Relaxed surfaces of C18B23N23 (P-6m2)

Miller indices refer to the conventional cell with roughly a = 2.5 Å, c = 110.7 Å. A slab's termination, or an adsorbate's site, needn't be the most stable one. Unless it was free, the lattice is the bulk crystal's, which may come from another functional.

A (0001) slab (23 B, 18 C and 23 N atoms), relaxed in r2SCAN with the first 56 atoms held:
64
Lattice="2.4874 0 0 -1.2437 2.1542 0 0 0 120.5462" pbc="T T F"
C 0 0 13.657
C 1.244 0.718 13.657
C 0 0 17.188
C 0 1.436 17.188
C 0 0 20.725
C 1.244 0.718 20.725
C 0 0 24.252
C 0 1.436 24.252
B 0 0 27.696
N 1.244 0.718 27.696
N 0 0 31.141
B 1.244 0.718 31.141
B 0 0 34.586
N 1.244 0.718 34.586
N 0 0 38.03
B 1.244 0.718 38.03
B 0 0 41.474
N 1.244 0.718 41.474
N 0 0 44.917
B 1.244 0.718 44.917
B 0 0 48.361
N 1.244 0.718 48.361
N 0 0 51.804
B 1.244 0.718 51.804
B 0 0 55.247
N 1.244 0.718 55.247
N 0 0 58.689
B 1.244 0.718 58.689
B 0 0 62.13
N 1.244 0.718 62.13
N 0 0 65.572
B 1.244 0.718 65.572
B 0 0 69.014
N 1.244 0.718 69.014
N 0 0 72.456
B 1.244 0.718 72.456
B 0 0 75.898
N 1.244 0.718 75.898
N 0 0 79.34
B 1.244 0.718 79.34
B 0 0 82.783
N 1.244 0.718 82.783
N 0 0 86.227
B 1.244 0.718 86.227
B 0 0 89.67
N 1.244 0.718 89.67
N 0 0 93.114
B 1.244 0.718 93.114
B 0 0 96.558
N 1.244 0.718 96.558
N 0 0 100.003
B 1.244 0.718 100.003
B 0 0 103.448
N 1.244 0.718 103.448
C 0 0 106.892
C 0 1.436 106.892
C 0 0 6.673
C 1.244 0.718 6.673
C 0 0 10.148
C 0 1.436 10.149
C 0 0 110.386
C 1.244 0.718 110.386
C 0 0 113.881
C 0 1.436 113.882

A (0001) slab (46 B, 36 C and 46 N atoms), relaxed in r2SCAN:
128
Lattice="2.4874 0 0 0 4.3084 0 0 0 124.0769" pbc="T T F"
C 1.244 2.844 6.699
C 1.244 1.618 7.125
C 1.244 1.143 10.317
C 0 1.86 10.32
C 0 3.296 10.315
C 1.244 4.014 10.313
C 0 0.374 13.859
C 1.244 1.091 13.859
C 1.244 2.528 13.859
C 0 3.245 13.859
C 1.244 1.037 17.339
C 0 1.755 17.341
C 0 3.191 17.339
C 1.244 3.909 17.341
C 0 0.3 20.824
C 0 1.736 20.823
C 1.244 2.454 20.824
C 1.244 3.89 20.823
B 0 0.273 24.254
N 1.244 0.991 24.253
B 1.244 2.427 24.254
N 0 3.145 24.253
N 0 0.246 27.689
B 1.244 0.964 27.689
N 1.244 2.4 27.689
B 0 3.118 27.689
B 0 0.233 31.124
N 1.244 0.952 31.124
B 1.244 2.388 31.124
N 0 3.106 31.124
N 0 0.231 34.558
B 1.244 0.949 34.558
N 1.244 2.385 34.558
B 0 3.103 34.558
B 0 0.239 37.992
N 1.244 0.957 37.992
B 1.244 2.394 37.992
N 0 3.112 37.992
N 0 0.257 41.427
B 1.244 0.975 41.427
N 1.244 2.411 41.427
B 0 3.129 41.427
B 0 0.276 44.861
N 1.244 0.994 44.861
B 1.244 2.43 44.861
N 0 3.148 44.861
N 0 0.297 48.296
B 1.244 1.015 48.296
N 1.244 2.451 48.296
B 0 3.169 48.296
B 0 0.316 51.731
N 1.244 1.035 51.731
B 1.244 2.471 51.731
N 0 3.189 51.731
N 0 0.332 55.166
B 1.244 1.05 55.166
N 1.244 2.486 55.166
B 0 3.204 55.166
B 0 0.34 58.602
N 1.244 1.058 58.602
B 1.244 2.494 58.602
N 0 3.212 58.602
N 0 0.343 62.038
B 1.244 1.061 62.038
N 1.244 2.497 62.038
B 0 3.215 62.038
B 0 0.34 65.475
N 1.244 1.058 65.475
B 1.244 2.494 65.475
N 0 3.212 65.475
N 0 0.332 68.911
B 1.244 1.05 68.911
N 1.244 2.486 68.911
B 0 3.204 68.911
B 0 0.316 72.346
N 1.244 1.035 72.346
B 1.244 2.471 72.346
N 0 3.189 72.346
N 0 0.297 75.781
B 1.244 1.015 75.781
N 1.244 2.451 75.781
B 0 3.169 75.781
B 0 0.276 79.216
N 1.244 0.994 79.215
B 1.244 2.43 79.216
N 0 3.148 79.215
N 0 0.257 82.65
B 1.244 0.975 82.65
N 1.244 2.411 82.65
B 0 3.129 82.65
B 0 0.239 86.084
N 1.244 0.957 86.084
B 1.244 2.394 86.084
N 0 3.112 86.084
N 0 0.231 89.519
B 1.244 0.949 89.519
N 1.244 2.385 89.519
B 0 3.103 89.519
B 0 0.233 92.953
N 1.244 0.952 92.953
B 1.244 2.388 92.953
N 0 3.106 92.953
N 0 0.246 96.388
B 1.244 0.964 96.388
N 1.244 2.4 96.388
B 0 3.118 96.388
B 0 0.273 99.823
N 1.244 0.991 99.824
B 1.244 2.427 99.823
N 0 3.145 99.824
C 0 0.3 103.253
C 0 1.736 103.254
C 1.244 2.454 103.253
C 1.244 3.89 103.254
C 1.244 1.037 106.737
C 0 1.755 106.736
C 0 3.191 106.737
C 1.244 3.909 106.736
C 0 0.374 110.218
C 1.244 1.091 110.218
C 1.244 2.528 110.218
C 0 3.245 110.218
C 1.244 1.142 113.762
C 0 1.86 113.763
C 0 3.297 113.76
C 1.244 4.015 113.757
C 0 3.772 116.951
C 0 0.689 117.378

A (0001) slab (46 B, 36 C and 46 N atoms), relaxed in r2SCAN:
128
Lattice="2.4874 0 0 0 4.3084 0 0 0 124.0769" pbc="T T F"
C 1.244 2.472 6.593
C 1.244 1.265 7.072
C 1.244 1.211 10.223
C 0 1.929 10.226
C 0 3.365 10.22
C 1.244 4.083 10.219
C 0 0.398 13.764
C 1.244 1.116 13.764
C 1.244 2.552 13.764
C 0 3.27 13.764
C 1.244 1.061 17.288
C 0 1.779 17.289
C 0 3.215 17.288
C 1.244 3.933 17.289
C 0 0.305 20.806
C 0 1.742 20.806
C 1.244 2.459 20.806
C 1.244 3.896 20.806
B 0 0.291 24.241
N 1.244 1.009 24.24
B 1.244 2.445 24.241
N 0 3.163 24.24
N 0 0.272 27.677
B 1.244 0.99 27.677
N 1.244 2.426 27.677
B 0 3.144 27.677
B 0 0.26 31.113
N 1.244 0.978 31.113
B 1.244 2.414 31.113
N 0 3.132 31.113
N 0 0.256 34.548
B 1.244 0.974 34.548
N 1.244 2.41 34.548
B 0 3.128 34.548
B 0 0.259 37.983
N 1.244 0.977 37.983
B 1.244 2.413 37.983
N 0 3.131 37.983
N 0 0.265 41.419
B 1.244 0.983 41.419
N 1.244 2.419 41.419
B 0 3.137 41.419
B 0 0.278 44.855
N 1.244 0.996 44.855
B 1.244 2.432 44.855
N 0 3.151 44.855
N 0 0.292 48.291
B 1.244 1.01 48.291
N 1.244 2.446 48.291
B 0 3.164 48.291
B 0 0.305 51.728
N 1.244 1.023 51.728
B 1.244 2.459 51.728
N 0 3.177 51.728
N 0 0.314 55.164
B 1.244 1.032 55.164
N 1.244 2.468 55.164
B 0 3.186 55.164
B 0 0.32 58.601
N 1.244 1.038 58.601
B 1.244 2.474 58.601
N 0 3.192 58.601
N 0 0.322 62.038
B 1.244 1.04 62.038
N 1.244 2.476 62.038
B 0 3.194 62.038
B 0 0.32 65.476
N 1.244 1.038 65.476
B 1.244 2.474 65.476
N 0 3.192 65.476
N 0 0.314 68.913
B 1.244 1.032 68.913
N 1.244 2.468 68.913
B 0 3.186 68.913
B 0 0.305 72.349
N 1.244 1.023 72.349
B 1.244 2.459 72.349
N 0 3.177 72.349
N 0 0.292 75.785
B 1.244 1.01 75.785
N 1.244 2.446 75.785
B 0 3.164 75.785
B 0 0.278 79.222
N 1.244 0.996 79.222
B 1.244 2.432 79.222
N 0 3.151 79.222
N 0 0.265 82.658
B 1.244 0.983 82.658
N 1.244 2.419 82.658
B 0 3.137 82.658
B 0 0.259 86.093
N 1.244 0.977 86.093
B 1.244 2.413 86.093
N 0 3.131 86.093
N 0 0.256 89.529
B 1.244 0.974 89.529
N 1.244 2.41 89.529
B 0 3.128 89.529
B 0 0.26 92.964
N 1.244 0.978 92.964
B 1.244 2.414 92.964
N 0 3.132 92.964
N 0 0.272 96.399
B 1.244 0.99 96.399
N 1.244 2.426 96.399
B 0 3.144 96.399
B 0 0.291 99.836
N 1.244 1.009 99.836
B 1.244 2.445 99.836
N 0 3.163 99.836
C 0 0.305 103.271
C 0 1.742 103.271
C 1.244 2.459 103.271
C 1.244 3.896 103.271
C 1.244 1.061 106.789
C 0 1.779 106.788
C 0 3.215 106.789
C 1.244 3.933 106.788
C 0 0.398 110.313
C 1.244 1.116 110.313
C 1.244 2.552 110.313
C 0 3.27 110.313
C 1.244 1.21 113.857
C 0 1.929 113.858
C 0 3.366 113.853
C 1.244 4.084 113.851
C 0 3.419 117.005
C 0 0.318 117.483
